Relaxed structures from a DFT study of interstitial H in amorphous Ga-Zn oxide (Ga:Zn = 2:1)

They can include metastable forms and reference structures, such as a clean host or a free molecule. Learned potentials proposed many of the starting structures, and made any amorphous part.

A periodic cell (Ga48HO96Zn24, charge +1), relaxed in HSE06:
169
Lattice="12.835 0 0 0 12.835 0 0 0 12.835" pbc="T T T"
O 1.126 0.006 0.002
Ga 4.934 2.215 0.033
Ga 9.14 8.025 0.041
Ga 10.875 3.158 0.238
O 1.404 10.003 0.213
O 9.212 3.701 0.36
O 3.662 8.245 0.436
O 6.679 2.53 0.474
O 11.577 12.107 0.538
O 8.962 0.298 0.638
O 9.37 9.833 0.625
H 1.531 6.702 0.741
Ga 1.855 1.457 0.76
O 2.733 5.574 0.847
O 10.829 7.208 0.817
Ga 3.243 9.983 0.847
O 5.579 5.965 0.922
O 0.626 7.086 0.852
Ga 0.254 11.179 1.115
O 3.575 1.807 1.186
Ga 7.539 1.164 1.49
O 8.511 7.024 1.519
Ga 4.082 6.902 1.597
O 6.16 12.833 1.586
O 12.034 9.753 1.862
Zn 10.598 0.367 1.962
O 11.084 2.458 1.958
Ga 6.863 6.63 2.069
Ga 0.092 8.213 2.26
Ga 10.248 10.004 2.256
O 1.054 1.675 2.46
O 0.023 4.694 2.561
Zn 1.879 5.073 2.551
Ga 10.112 6.901 2.568
O 5.569 7.888 2.566
O 3.628 10.59 2.551
O 1.026 11.617 2.77
O 8.148 2.175 2.866
Ga 12.601 2.932 2.908
O 5.019 3.811 2.924
Zn 5.039 12.033 2.948
O 9.877 11.637 2.952
Zn 3.769 2.316 3.055
Zn 9.608 3.404 3.068
O 3.31 6.348 3.237
O 1.593 8.635 3.226
O 9.606 8.649 3.341
Zn 6.821 3.498 3.376
O 11.851 7.262 3.36
O 10.229 5.255 3.514
O 7.25 5.469 3.46
Ga 2.142 10.355 3.64
Ga 0.557 0.296 3.686
O 11.587 0.606 3.885
O 4.479 0.787 3.908
O 2.693 3.757 4.033
Ga 5.69 9.016 3.987
O 6.145 10.791 4.034
Ga 4.234 4.939 4.085
Ga 12.098 5.653 4.209
Zn 2.08 7.33 4.572
Ga 10.176 12.019 4.732
O 12.617 3.096 4.761
O 0.991 5.678 4.91
O 7.116 8.068 4.868
Ga 8.757 8.952 4.948
O 9.657 3.076 5.132
Ga 6.869 6.21 5.09
O 6.672 2.775 5.21
O 4.368 8.979 5.236
O 1.355 0.53 5.287
Ga 5.444 1.371 5.338
Ga 1.352 3.882 5.312
O 8.684 10.774 5.302
O 5.103 5.82 5.428
O 2.184 10.575 5.406
Zn 11.236 1.883 5.564
Zn 9.72 4.948 5.554
Ga 6.974 11.353 5.599
O 11.498 11.279 5.73
O 9.51 0.59 5.824
Ga 8.236 2.023 5.853
O 6.835 0.316 5.991
O 11.371 5.778 6.015
Ga 2.886 0.681 6.295
O 4.062 2.139 6.341
O 8.044 5.546 6.317
Ga 3.96 10.505 6.252
O 4.258 12.32 6.311
O 2.546 7.226 6.421
Zn 4.452 7.46 6.447
O 9.6 8.401 6.428
O 12.644 8.539 6.587
Zn 0.132 12.347 6.556
Zn 11.068 9.687 6.713
Zn 1.446 9.386 6.914
O 6.001 10.584 7.039
O 1.866 3.936 7.052
O 11.891 1.031 7.264
Ga 12.053 6.961 7.259
Ga 2.037 5.762 7.403
Zn 9.979 0.004 7.617
O 8.106 2.85 7.658
Zn 9.074 7.253 7.812
O 3.062 10.092 7.823
Zn 5.751 12.443 7.849
O 1.979 0.525 7.918
Ga 7.511 4.635 7.885
Zn 4.753 2.99 7.957
O 5.558 7.48 7.993
O 0.516 11.065 8.023
O 5.728 4.599 8.333
O 0.539 6.256 8.37
Zn 1.853 2.485 8.523
Zn 6.049 9.269 8.488
O 10.436 10.998 8.46
O 10.875 7.562 8.558
O 8.007 12.559 8.564
O 5.942 1.437 8.742
Ga 2.317 11.626 8.657
O 8.294 5.947 8.913
O 3.058 5.975 8.909
Ga 7.834 1.567 9.023
Ga 4.884 6.111 9.02
Ga 11.85 1.443 9.058
O 10.038 1.335 9.171
Ga 12.079 11.078 9.347
O 4.184 12.23 9.276
O 3.513 2.543 9.444
O 7.769 9.677 9.54
Ga 8.819 11.165 9.478
O 0.184 2.74 9.601
Ga 4.501 1.102 9.929
Ga 1.436 6.526 10.027
O 12.312 12.74 10.168
Ga 11.305 7.968 10.253
O 5.182 9.366 10.394
O 2.02 11.002 10.389
O 12.272 9.618 10.499
Zn 8.171 6.52 10.722
O 2.156 8.093 10.701
Zn 3.979 10.912 10.693
O 8.074 2.01 10.81
O 4.942 6.435 10.831
O 1.612 4.934 10.976
O 12.568 6.871 10.989
O 9.583 11.803 11.049
Zn 9.679 0.941 11.092
Ga 0.322 3.602 11.196
O 9.819 7.567 11.201
Ga 6.858 9.448 11.185
Ga 1.212 9.582 11.196
Zn 4.015 8.049 11.331
O 7.267 4.888 11.443
O 4.986 0.869 11.654
O 11.377 1.823 11.882
Ga 12.347 0.238 11.988
O 7.421 7.926 11.99
Ga 7.87 3.302 12.08
O 4.461 3.845 12.083
Ga 5.632 5.312 12.064
O 7.121 11.007 12.113
Ga 2.726 4.365 12.326
O 11.955 4.476 12.338
O 1.509 2.919 12.509
O 4.144 11.033 12.569
Ga 12.076 6.32 12.668
Ga 8.817 11.436 12.687
Zn 5.66 12.14 12.716

A periodic cell (Ga48HO96Zn24, charge +1), relaxed in r2SCAN:
169
Lattice="12.835 0 0 0 12.835 0 0 0 12.835" pbc="T T T"
Ga 4.963 2.143 0.045
O 1.131 12.824 0.034
Ga 9.175 8.023 0.064
O 1.399 10.021 0.226
Ga 10.903 3.215 0.28
O 9.221 3.718 0.394
H 2.414 7.765 0.442
O 6.696 2.514 0.487
O 3.349 8.102 0.521
O 11.559 12.132 0.545
O 8.984 0.319 0.618
O 9.378 9.842 0.634
O 2.986 5.394 0.732
Ga 1.862 1.463 0.773
O 5.669 5.973 0.851
O 10.889 7.255 0.868
Ga 3.186 10.013 0.89
O 0.778 7.073 1
Ga 0.236 11.209 1.148
O 3.595 1.759 1.198
Ga 7.553 1.147 1.501
O 8.551 7.025 1.536
Ga 4.126 6.707 1.612
O 6.166 12.806 1.567
O 12.033 9.789 1.907
Zn 10.609 0.409 1.982
O 11.103 2.494 1.995
Zn 1.601 5.516 2.035
Ga 6.897 6.629 2.062
Ga 0.069 8.216 2.287
Ga 10.238 10.028 2.278
O 1.061 1.705 2.471
O 5.513 7.852 2.519
Ga 10.149 6.912 2.613
O 3.622 10.595 2.569
O 0.014 4.758 2.658
O 1.049 11.651 2.785
O 8.129 2.173 2.888
Ga 12.636 2.984 2.939
O 4.968 3.862 2.886
O 9.846 11.673 2.944
Zn 5.045 12.056 2.963
Zn 3.725 2.338 3.057
Zn 9.582 3.425 3.083
O 3.146 6.298 3.173
O 1.566 8.672 3.281
Zn 6.759 3.496 3.355
O 9.608 8.665 3.36
O 10.222 5.262 3.546
O 7.246 5.459 3.45
O 11.867 7.277 3.46
Ga 0.561 0.327 3.706
Ga 2.127 10.374 3.694
O 11.582 0.608 3.893
O 4.489 0.809 3.896
Ga 5.652 9.009 3.948
O 6.148 10.784 3.997
Ga 4.067 4.904 4.074
O 2.719 3.618 4.205
Ga 12.111 5.656 4.318
Zn 2.029 7.31 4.573
Ga 10.178 12.032 4.729
O 12.578 3.126 4.795
O 7.079 8.059 4.822
Ga 8.724 8.948 4.955
O 9.634 3.094 5.141
O 0.981 5.676 5.146
Ga 6.785 6.191 5.069
O 6.647 2.809 5.211
O 4.332 9.007 5.203
O 1.342 0.575 5.318
Ga 5.427 1.396 5.346
O 8.683 10.78 5.301
Ga 1.351 3.835 5.376
O 4.996 5.863 5.358
Zn 9.65 4.979 5.544
O 2.156 10.628 5.459
Zn 11.215 1.898 5.573
Ga 6.969 11.363 5.57
O 11.499 11.283 5.731
O 9.507 0.602 5.824
Ga 8.214 2.033 5.844
O 6.832 0.33 5.979
O 11.294 5.795 6.069
Ga 2.879 0.692 6.331
O 7.969 5.552 6.306
Ga 3.957 10.517 6.27
O 4.261 12.33 6.322
O 4.07 2.132 6.397
O 2.493 7.35 6.443
Zn 4.409 7.488 6.426
O 9.562 8.417 6.453
O 12.611 8.563 6.607
Zn 0.144 12.325 6.56
Zn 11.039 9.707 6.729
Zn 1.47 9.323 6.921
O 6.006 10.582 7.015
O 1.844 3.935 7.134
O 11.887 1.018 7.263
Ga 1.953 5.806 7.342
Ga 12.001 6.991 7.286
Zn 9.986 0.008 7.607
O 8.099 2.853 7.663
Zn 9.035 7.291 7.842
O 3.074 10.076 7.849
Ga 7.494 4.638 7.883
O 5.563 7.471 7.943
Zn 5.788 12.45 7.853
O 1.98 0.531 7.959
Zn 4.738 2.978 7.999
O 0.527 11.062 8.05
O 5.709 4.589 8.336
O 0.5 6.293 8.393
Zn 6.117 9.247 8.425
O 10.442 11.006 8.444
Zn 1.853 2.507 8.564
O 10.841 7.6 8.6
O 7.99 12.55 8.561
Ga 2.322 11.62 8.668
O 5.952 1.442 8.778
O 3.029 6.039 8.854
O 8.272 5.962 8.914
Ga 7.855 1.569 9.037
Ga 4.86 6.109 8.971
Ga 11.85 1.451 9.053
O 10.029 1.325 9.183
O 4.217 12.208 9.271
Ga 12.07 11.095 9.356
O 3.509 2.528 9.506
O 7.824 9.64 9.503
Ga 8.832 11.169 9.475
O 0.163 2.761 9.605
Ga 4.511 1.078 9.956
Ga 1.443 6.522 10.024
O 12.33 12.758 10.181
Ga 11.325 7.962 10.292
O 5.244 9.342 10.319
O 2.082 11.021 10.43
O 12.278 9.64 10.522
Zn 8.194 6.523 10.731
O 2.168 8.1 10.747
Zn 4.043 10.894 10.677
O 8.078 1.987 10.838
O 4.92 6.403 10.807
O 1.632 4.902 10.923
O 9.642 11.803 11.035
Zn 9.703 0.954 11.125
O 12.622 6.912 11.051
Zn 4.039 8.063 11.146
Ga 0.303 3.604 11.217
O 9.831 7.56 11.226
Ga 6.911 9.43 11.155
Ga 1.214 9.615 11.189
O 7.308 4.873 11.407
O 4.942 0.754 11.694
O 11.408 1.877 11.903
Ga 12.356 0.266 12.003
O 4.565 3.731 11.958
Ga 5.655 5.26 12.012
O 7.432 7.92 12.007
O 7.175 11.02 12.039
Ga 7.893 3.296 12.097
Ga 2.822 4.26 12.175
O 12.031 4.524 12.428
O 1.551 2.873 12.451
O 4.329 10.702 12.558
Ga 8.864 11.444 12.673
Zn 5.682 12.048 12.724
Ga 12.231 6.394 12.779

A periodic cell (Ga48HO96Zn24, charge +1), relaxed in HSE06:
169
Lattice="12.835 0 0 0 12.835 0 0 0 12.835" pbc="T T T"
O 1.136 0.003 0.031
Ga 4.96 2.147 0.039
Ga 9.173 8.028 0.06
O 1.394 10.033 0.218
Ga 10.909 3.211 0.273
O 9.232 3.715 0.362
O 6.698 2.501 0.465
H 2.413 7.775 0.452
O 3.341 8.114 0.534
O 11.573 12.139 0.545
O 8.974 0.303 0.647
O 9.379 9.845 0.633
O 2.98 5.413 0.734
Ga 1.864 1.47 0.772
O 5.663 5.99 0.851
O 10.873 7.237 0.861
Ga 3.178 10.025 0.883
O 0.759 7.073 1.003
Ga 0.228 11.203 1.149
O 3.592 1.777 1.192
Ga 7.546 1.15 1.501
O 8.542 7.045 1.537
Ga 4.124 6.72 1.615
O 6.158 12.815 1.572
O 12.025 9.78 1.893
Zn 10.607 0.397 1.985
O 11.11 2.504 1.99
Zn 1.597 5.533 2.043
Ga 6.893 6.637 2.061
Ga 0.06 8.217 2.287
Ga 10.233 10.021 2.278
O 1.059 1.703 2.468
O 5.515 7.856 2.525
Ga 10.138 6.911 2.605
O 3.596 10.608 2.56
O 0.015 4.751 2.66
O 1.027 11.644 2.787
O 8.124 2.192 2.868
Ga 12.639 2.981 2.94
O 4.971 3.865 2.892
O 9.86 11.66 2.957
Zn 5.042 12.057 2.968
Zn 3.731 2.344 3.058
Zn 9.598 3.414 3.085
O 3.156 6.301 3.174
O 1.549 8.669 3.286
Zn 6.761 3.505 3.36
O 7.248 5.468 3.443
O 11.851 7.28 3.446
O 9.606 8.662 3.361
O 10.22 5.267 3.546
Ga 0.556 0.328 3.701
Ga 2.111 10.37 3.683
O 11.582 0.611 3.889
O 4.49 0.814 3.9
Ga 5.659 9.003 3.957
O 6.139 10.778 4.002
Ga 4.074 4.91 4.072
O 2.732 3.629 4.222
Ga 12.098 5.668 4.303
Zn 2.025 7.305 4.576
Ga 10.162 12.024 4.738
O 12.603 3.106 4.792
O 7.088 8.055 4.82
Ga 8.727 8.947 4.955
O 9.643 3.087 5.143
O 0.962 5.684 5.114
Ga 6.798 6.19 5.063
O 6.66 2.789 5.205
O 4.35 8.999 5.216
O 1.35 0.535 5.308
Ga 5.432 1.392 5.344
O 5.014 5.86 5.349
O 8.667 10.775 5.293
Ga 1.349 3.863 5.366
O 2.163 10.596 5.447
Zn 9.662 4.97 5.546
Zn 11.224 1.891 5.569
Ga 6.957 11.356 5.575
O 11.484 11.283 5.735
O 9.498 0.599 5.823
Ga 8.223 2.035 5.849
O 6.818 0.317 5.986
O 11.301 5.797 6.068
Ga 2.88 0.683 6.321
O 7.973 5.543 6.3
Ga 3.948 10.505 6.266
O 4.248 12.313 6.309
O 4.08 2.111 6.403
O 2.505 7.315 6.442
Zn 4.42 7.473 6.425
O 9.559 8.423 6.454
O 12.613 8.553 6.625
Zn 0.133 12.326 6.559
Zn 11.046 9.699 6.726
Zn 1.464 9.33 6.921
O 6.003 10.584 7.022
O 1.847 3.948 7.123
O 11.887 1.019 7.266
Ga 12.017 6.976 7.29
Ga 1.977 5.801 7.372
Zn 9.983 0.021 7.616
O 8.091 2.851 7.663
Zn 9.058 7.282 7.845
O 3.066 10.083 7.846
Zn 5.755 12.454 7.834
O 1.984 0.53 7.948
Ga 7.5 4.639 7.88
Zn 4.751 2.97 8.003
O 5.556 7.474 7.957
O 0.523 11.07 8.052
O 5.715 4.591 8.328
O 0.515 6.292 8.401
Zn 6.111 9.252 8.435
O 10.445 11.012 8.459
Zn 1.86 2.508 8.557
O 10.857 7.577 8.604
O 8.021 12.565 8.563
Ga 2.318 11.625 8.663
O 5.95 1.428 8.782
O 3.042 6.041 8.876
O 8.281 5.953 8.91
Ga 7.845 1.568 9.033
Ga 4.872 6.104 8.978
Ga 11.862 1.452 9.054
O 10.049 1.351 9.178
O 4.204 12.214 9.271
Ga 12.073 11.097 9.358
O 3.515 2.522 9.498
O 7.814 9.665 9.514
Ga 8.836 11.179 9.479
O 0.173 2.756 9.612
Ga 4.508 1.075 9.957
Ga 1.443 6.524 10.037
O 12.322 12.756 10.186
Ga 11.328 7.957 10.293
O 5.241 9.348 10.333
O 2.072 11.014 10.417
O 12.281 9.634 10.512
Zn 8.21 6.505 10.735
Zn 4.03 10.896 10.673
O 8.086 1.992 10.824
O 4.933 6.401 10.808
O 2.165 8.101 10.754
O 1.636 4.907 10.931
O 9.621 11.816 11.044
Zn 9.714 0.961 11.1
O 12.622 6.914 11.057
Zn 4.04 8.054 11.132
Ga 0.313 3.61 11.216
O 9.838 7.562 11.227
Ga 6.91 9.437 11.16
Ga 1.21 9.615 11.187
O 7.302 4.87 11.419
O 4.937 0.76 11.692
O 11.41 1.869 11.907
Ga 12.365 0.269 12.005
O 4.557 3.743 11.973
Ga 5.654 5.262 12.022
O 7.445 7.927 11.994
Ga 7.895 3.291 12.087
O 7.168 11.013 12.062
Ga 2.817 4.27 12.192
O 12.032 4.521 12.418
O 1.55 2.884 12.458
O 4.311 10.72 12.554
Ga 8.853 11.447 12.68
Zn 5.676 12.052 12.731
Ga 12.221 6.389 12.778

A periodic cell (Ga48HO96Zn24, charge -1), relaxed in r2SCAN:
169
Lattice="12.835 0 0 0 12.835 0 0 0 12.835" pbc="T T T"
Ga 5 2.174 0.036
Ga 9.177 8.025 0.06
O 1.231 12.785 0.069
Ga 10.918 3.199 0.299
O 1.424 9.957 0.269
O 6.757 2.481 0.432
O 9.24 3.72 0.435
O 3.775 8.241 0.406
O 3.022 5.428 0.624
O 9.402 9.852 0.628
O 11.642 12.164 0.661
O 8.996 0.254 0.759
Ga 1.934 1.448 0.768
O 10.866 7.256 0.838
O 5.692 5.93 0.862
Ga 3.269 9.935 0.879
O 0.734 7.059 0.982
O 3.652 1.784 1.208
Ga 0.31 11.184 1.179
Ga 7.566 1.145 1.525
Ga 4.126 6.809 1.483
O 6.153 0.007 1.614
O 8.553 7.039 1.551
Zn 1.643 5.566 1.924
O 12.061 9.785 1.932
Zn 10.626 0.38 2.031
O 11.127 2.494 2.017
Ga 6.906 6.599 2.068
Ga 0.11 8.211 2.264
Ga 10.263 10.015 2.271
O 1.1 1.693 2.457
O 0.062 4.781 2.559
Ga 10.167 6.922 2.599
O 5.568 7.812 2.58
O 3.68 10.541 2.59
O 1.1 11.636 2.825
O 8.143 2.187 2.892
Ga 12.703 3.016 2.854
O 5.011 3.836 2.864
Zn 9.58 3.462 3.024
O 9.883 11.623 3.017
Zn 5.041 12.029 2.975
Zn 3.772 2.321 3.08
O 3.181 6.32 3.079
O 1.585 8.662 3.297
Zn 6.787 3.494 3.39
O 11.886 7.279 3.433
O 9.625 8.664 3.376
O 10.256 5.263 3.512
O 7.297 5.442 3.464
Ga 0.596 0.326 3.709
Ga 2.19 10.35 3.701
O 11.612 0.575 3.889
O 4.473 0.774 3.94
Ga 4.094 4.939 3.981
Ga 5.675 9.001 3.965
O 6.171 10.778 4.029
O 2.762 3.634 4.18
Ga 12.143 5.636 4.254
Zn 2.071 7.272 4.54
O 12.587 3.21 4.696
Ga 10.149 12.031 4.78
O 7.107 8.065 4.871
Ga 8.755 8.944 4.978
O 9.605 3.125 5.102
O 1.006 5.668 5.082
Ga 6.809 6.197 5.064
O 6.651 2.779 5.22
O 4.345 9 5.214
O 1.376 0.639 5.306
Ga 1.377 3.831 5.338
O 5.012 5.871 5.307
Ga 5.442 1.365 5.378
Zn 11.195 1.949 5.385
O 8.685 10.771 5.352
Zn 9.688 4.987 5.549
O 2.192 10.636 5.463
Ga 6.962 11.343 5.621
O 9.49 0.625 5.819
Ga 8.228 2.04 5.871
O 6.834 0.306 6.021
O 11.32 5.845 6.006
O 11.4 11.504 6.025
Ga 2.916 0.677 6.314
O 7.987 5.553 6.308
Ga 3.98 10.503 6.302
O 4.082 2.125 6.406
O 2.501 7.308 6.424
Zn 4.413 7.466 6.416
O 4.289 12.317 6.361
O 9.589 8.437 6.486
O 12.585 8.62 6.617
Zn 0.218 12.575 6.767
Zn 1.448 9.36 6.903
Zn 11.033 9.768 6.869
O 5.985 10.541 7.045
O 11.955 1.369 7.099
O 1.804 3.903 7.113
Ga 1.962 5.771 7.34
Ga 12.008 7.01 7.257
Zn 10.353 12.779 7.494
O 8.069 2.858 7.66
Zn 9.033 7.284 7.848
O 1.946 0.469 7.907
Ga 7.479 4.633 7.88
O 3.045 10.057 7.854
Zn 5.833 12.438 7.935
Zn 4.706 2.982 8.023
O 5.532 7.478 7.955
H 10.848 3.932 8.07
O 0.468 11.105 8.119
O 5.686 4.6 8.306
Ga 11.382 2.526 8.439
O 0.506 6.305 8.357
Zn 6.056 9.241 8.501
O 10.425 10.958 8.529
Zn 1.722 2.423 8.583
O 10.845 7.559 8.594
Ga 2.295 11.579 8.703
O 7.812 12.499 8.657
O 5.957 1.506 8.829
O 10.007 1.298 8.895
O 3.027 5.973 8.854
O 8.228 5.975 8.913
Ga 7.912 1.53 9.039
Ga 4.848 6.111 8.984
O 4.185 12.204 9.293
O 3.424 2.476 9.467
O 7.773 9.619 9.545
Ga 12.057 11.088 9.49
Ga 8.774 11.161 9.461
O 0.054 2.736 9.57
Ga 4.497 1.085 9.955
Ga 1.424 6.478 10.024
Ga 11.324 7.922 10.291
O 5.19 9.344 10.404
O 2.038 10.963 10.448
O 12.103 12.648 10.396
O 12.289 9.556 10.558
Zn 8.175 6.506 10.741
O 2.176 8.049 10.694
Zn 4 10.899 10.734
Zn 10.116 0.855 10.79
O 8.385 1.981 10.8
O 4.972 6.387 10.804
O 1.587 4.829 10.874
O 12.598 6.841 11.034
O 9.523 11.811 11.033
Ga 0.25 3.498 11.215
O 9.809 7.554 11.207
Ga 6.872 9.418 11.205
Ga 1.228 9.525 11.244
Zn 4.027 7.997 11.315
O 7.342 4.814 11.402
O 5.006 0.806 11.672
O 11.559 1.925 11.94
O 4.576 3.724 11.915
Ga 5.692 5.234 12.016
O 7.429 7.899 12.026
Ga 12.442 0.257 12.09
Ga 7.991 3.232 12.058
Ga 2.817 4.253 12.107
O 7.118 10.965 12.165
O 1.583 2.835 12.428
O 12.038 4.507 12.441
O 4.131 11.04 12.612
Ga 8.824 11.47 12.689
Ga 12.22 6.363 12.778
Zn 5.672 12.105 12.754

A periodic cell (Ga48HO96Zn24, charge -1), relaxed in HSE06:
169
Lattice="12.835 0 0 0 12.835 0 0 0 12.835" pbc="T T T"
Ga 4.997 2.176 0.031
Ga 9.175 8.029 0.054
O 1.229 12.799 0.069
Ga 10.923 3.193 0.29
O 1.422 9.97 0.259
O 6.757 2.466 0.413
O 9.25 3.714 0.413
O 3.773 8.248 0.416
O 3.015 5.439 0.631
O 9.403 9.851 0.629
O 11.652 12.168 0.662
O 8.986 0.236 0.778
Ga 1.934 1.456 0.767
O 10.847 7.234 0.827
O 5.688 5.94 0.865
Ga 3.265 9.943 0.871
O 0.712 7.056 0.989
O 3.648 1.8 1.202
Ga 0.304 11.181 1.178
Ga 7.56 1.145 1.523
Ga 4.124 6.814 1.487
O 8.542 7.058 1.55
O 6.151 0.008 1.614
Zn 1.638 5.582 1.939
O 12.053 9.778 1.916
Zn 10.627 0.366 2.034
O 11.132 2.499 2.009
Ga 6.901 6.606 2.068
Ga 0.102 8.213 2.264
Ga 10.26 10.008 2.272
O 1.1 1.694 2.454
O 0.054 4.772 2.549
Ga 10.151 6.923 2.587
O 5.57 7.815 2.585
O 3.654 10.554 2.579
O 1.079 11.631 2.825
O 8.138 2.203 2.871
Ga 12.704 3.014 2.854
O 5.014 3.842 2.871
Zn 9.592 3.455 3.019
O 9.897 11.611 3.029
Zn 5.04 12.029 2.978
Zn 3.778 2.33 3.081
O 3.19 6.324 3.08
O 1.566 8.66 3.305
Zn 6.785 3.498 3.396
O 11.863 7.288 3.415
O 9.618 8.663 3.375
O 10.252 5.27 3.51
O 7.305 5.447 3.455
Ga 0.594 0.329 3.704
Ga 2.173 10.347 3.688
O 11.615 0.577 3.884
O 4.483 0.782 3.938
Ga 4.101 4.946 3.982
Ga 5.678 8.99 3.975
O 6.158 10.767 4.031
O 2.776 3.647 4.199
Ga 12.124 5.653 4.231
Zn 2.067 7.269 4.547
O 12.611 3.184 4.691
Ga 10.129 12.024 4.789
O 7.114 8.058 4.867
O 0.977 5.675 5.027
Ga 8.754 8.944 4.975
O 9.617 3.12 5.098
Ga 6.828 6.193 5.056
O 6.664 2.753 5.214
O 4.358 8.992 5.229
O 1.383 0.602 5.3
Ga 1.372 3.867 5.325
O 5.04 5.863 5.296
O 8.665 10.766 5.341
Ga 5.447 1.353 5.379
Zn 11.205 1.941 5.379
O 2.194 10.617 5.448
Zn 9.702 4.98 5.551
Ga 6.944 11.33 5.622
O 9.475 0.623 5.815
Ga 8.24 2.05 5.873
O 6.818 0.285 6.032
O 11.326 5.855 6.003
O 11.378 11.507 6.033
Ga 2.92 0.67 6.307
O 7.996 5.543 6.303
Ga 3.97 10.493 6.301
O 4.277 12.301 6.343
O 4.094 2.106 6.413
O 2.534 7.229 6.413
Zn 4.431 7.445 6.414
O 9.576 8.447 6.488
O 12.581 8.622 6.628
Zn 0.211 12.589 6.764
Zn 1.4 9.441 6.912
Zn 11.02 9.765 6.871
O 11.942 1.367 7.102
O 1.802 3.914 7.1
O 5.978 10.539 7.051
Ga 12.032 7.003 7.257
Ga 1.996 5.755 7.383
Zn 10.335 12.786 7.496
O 8.07 2.858 7.66
O 3.027 10.074 7.849
O 1.951 0.474 7.9
Ga 7.486 4.635 7.878
Zn 9.059 7.272 7.85
Zn 5.84 12.441 7.925
Zn 4.723 2.974 8.027
O 5.53 7.476 7.969
H 10.857 3.935 8.078
O 0.466 11.121 8.117
O 5.696 4.602 8.305
Ga 11.388 2.524 8.447
O 0.529 6.313 8.365
Zn 6.055 9.24 8.509
O 10.424 10.961 8.541
Zn 1.73 2.425 8.581
O 10.864 7.545 8.592
Ga 2.301 11.596 8.703
O 7.83 12.508 8.656
O 5.963 1.501 8.836
O 10.012 1.308 8.902
O 3.043 5.965 8.892
O 8.241 5.965 8.91
Ga 7.914 1.533 9.039
Ga 4.863 6.108 8.998
O 4.184 12.211 9.291
O 3.434 2.47 9.461
Ga 12.056 11.088 9.489
Ga 8.775 11.169 9.469
O 0.061 2.743 9.574
O 7.764 9.639 9.553
Ga 4.503 1.083 9.953
Ga 1.427 6.486 10.041
Ga 11.329 7.918 10.288
O 5.19 9.344 10.414
O 2.035 10.964 10.436
O 12.101 12.631 10.408
O 12.297 9.55 10.541
Zn 8.19 6.493 10.743
O 2.174 8.054 10.706
Zn 3.996 10.898 10.725
Zn 10.109 0.857 10.793
O 8.382 1.99 10.791
O 4.986 6.388 10.813
O 1.591 4.838 10.888
O 12.598 6.844 11.04
O 9.507 11.818 11.042
Ga 0.26 3.51 11.213
O 9.816 7.562 11.203
Ga 6.87 9.422 11.208
Ga 1.228 9.533 11.238
Zn 4.03 7.992 11.324
O 7.339 4.815 11.416
O 4.996 0.81 11.671
O 11.554 1.914 11.941
O 4.569 3.735 11.931
Ga 5.692 5.235 12.026
O 7.442 7.906 12.013
Ga 12.445 0.258 12.091
Ga 7.991 3.23 12.054
Ga 2.813 4.262 12.125
O 7.116 10.959 12.177
O 1.581 2.844 12.431
O 12.033 4.503 12.427
O 4.131 11.036 12.603
Ga 8.816 11.466 12.695
Ga 12.21 6.358 12.777
Zn 5.667 12.105 12.757
